Relaxed structures: Ra2ScPtO6

One point defect at a time was put into Ra2ScPtO6: O vacancy; Pt vacancy; O interstitial. The perfect cell has 40 atoms. Its lattice was held, and the atoms relaxed.

Ra2ScPtO6 (Fm-3m), relaxed in r2SCAN:
{"group": "Fm-3m", "cell": {"a": 8.26}, "sites": [["O", "24e", 0, 0, 0.2434], ["Pt", "4a", 0, 0, 0], ["Ra", "8c", 0.25, 0.25, 0.25], ["Sc", "4b", 0, 0, 0.5]]}

Ra2ScPtO6 (Fm-3m), relaxed in PBEsol:
{"group": "Fm-3m", "cell": {"a": 8.199}, "sites": [["O", "24e", 0, 0, 0.2437], ["Pt", "4a", 0, 0, 0], ["Ra", "8c", 0.25, 0.25, 0.25], ["Sc", "4b", 0, 0, 0.5]]}

A neutral O vacancy in Ra2ScPtO6 (Fm-3m), 40-atom cell, relaxed in r2SCAN:
{"group": "P4mm", "cell": {"a": 8.26, "c": 8.26}, "sites": [["O", "1a", 0, 0, 0.2457], ["O", "1a", 0, 0, 0.7563], ["O", "1b", 0.5, 0.5, 0.2402], ["O", "2c", 0, 0.5, 0.2565], ["O", "2c", 0, 0.5, 0.7465], ["O", "4e", 0, 0.2443, 0.0013], ["O", "4e", 0, 0.2558, 0.5009], ["O", "4f", 0.2495, 0.5, 0.5071], ["O", "4f", 0.258, 0.5, 0.9924], ["Pt", "1a", 0, 0, 0.0014], ["Pt", "1b", 0.5, 0.5, 0.0076], ["Pt", "2c", 0, 0.5, 0.5026], ["Ra", "4d", 0.244, 0.244, 0.7494], ["Ra", "4d", 0.2464, 0.2464, 0.2501], ["Sc", "1a", 0, 0, 0.4985], ["Sc", "1b", 0.5, 0.5, 0.476], ["Sc", "2c", 0, 0.5, 0.001]]}

A neutral O vacancy in Ra2ScPtO6 (Fm-3m), 40-atom cell, relaxed in PBEsol:
{"group": "P4mm", "cell": {"a": 8.199, "c": 8.199}, "sites": [["O", "1a", 0, 0, 0.2458], ["O", "1a", 0, 0, 0.7566], ["O", "1b", 0.5, 0.5, 0.2603], ["O", "2c", 0, 0.5, 0.2566], ["O", "2c", 0, 0.5, 0.7455], ["O", "4e", 0, 0.2445, 0.0017], ["O", "4e", 0, 0.2562, 0.5005], ["O", "4f", 0.2457, 0.5, 0.5096], ["O", "4f", 0.2587, 0.5, 0.9887], ["Pt", "1a", 0, 0, 0.0021], ["Pt", "1b", 0.5, 0.5, 0.9859], ["Pt", "2c", 0, 0.5, 0.5026], ["Ra", "4d", 0.2453, 0.2453, 0.7494], ["Ra", "4d", 0.2513, 0.2513, 0.2504], ["Sc", "1a", 0, 0, 0.4964], ["Sc", "1b", 0.5, 0.5, 0.4881], ["Sc", "2c", 0, 0.5, 0.999]]}

A neutral Pt vacancy in Ra2ScPtO6 (Fm-3m), 40-atom cell, relaxed in r2SCAN:
{"group": "Pm-3m", "cell": {"a": 8.26}, "sites": [["O", "6e", 0, 0, 0.2652], ["O", "6f", 0.2414, 0.5, 0.5], ["O", "12h", 0, 0.2618, 0.5], ["Pt", "3c", 0, 0.5, 0.5], ["Ra", "8g", 0.2404, 0.2404, 0.2404], ["Sc", "1b", 0.5, 0.5, 0.5], ["Sc", "3d", 0, 0, 0.5]]}

A neutral Pt vacancy in Ra2ScPtO6 (Fm-3m), 40-atom cell, relaxed in PBEsol:
{"group": "Pm-3m", "cell": {"a": 8.199}, "sites": [["O", "6e", 0, 0, 0.2631], ["O", "6f", 0.2415, 0.5, 0.5], ["O", "12h", 0, 0.2608, 0.5], ["Pt", "3c", 0, 0.5, 0.5], ["Ra", "8g", 0.2398, 0.2398, 0.2398], ["Sc", "1b", 0.5, 0.5, 0.5], ["Sc", "3d", 0, 0, 0.5]]}

A neutral O interstitial in Ra2ScPtO6 (Fm-3m), 40-atom cell, relaxed in r2SCAN:
{"group": "Cmmm", "cell": {"a": 11.681, "b": 11.681, "c": 8.26}, "sites": [["O", "2c", 0, 0.5, 0.5], ["O", "8n", 0, 0.2481, 0.2448], ["O", "8o", 0.2499, 0.5, 0.2552], ["O", "8p", 0.1213, 0.1264, 0], ["O", "8p", 0.1274, 0.3658, 0], ["O", "8q", 0.1206, 0.3863, 0.5], ["O", "8q", 0.1294, 0.1233, 0.5], ["Pt", "4h", 0.2496, 0.5, 0.5], ["Pt", "4i", 0, 0.2467, 0], ["Ra", "4k", 0, 0, 0.2499], ["Ra", "4l", 0, 0.5, 0.2074], ["Ra", "8m", 0.25, 0.25, 0.2461], ["Sc", "4g", 0.2436, 0, 0], ["Sc", "4j", 0, 0.2421, 0.5]]}

A neutral O interstitial in Ra2ScPtO6 (Fm-3m), 40-atom cell, relaxed in PBEsol:
{"group": "Cmmm", "cell": {"a": 11.595, "b": 11.595, "c": 8.199}, "sites": [["O", "2c", 0, 0.5, 0.5], ["O", "8n", 0, 0.2483, 0.245], ["O", "8o", 0.2499, 0, 0.255], ["O", "8p", 0.1215, 0.1264, 0], ["O", "8p", 0.1279, 0.3658, 0], ["O", "8q", 0.1211, 0.386, 0.5], ["O", "8q", 0.1291, 0.1234, 0.5], ["Pt", "4h", 0.2499, 0.5, 0.5], ["Pt", "4i", 0, 0.247, 0], ["Ra", "4k", 0, 0, 0.2499], ["Ra", "4l", 0, 0.5, 0.2069], ["Ra", "8m", 0.25, 0.25, 0.2461], ["Sc", "4g", 0.2435, 0, 0], ["Sc", "4j", 0, 0.2424, 0.5]]}
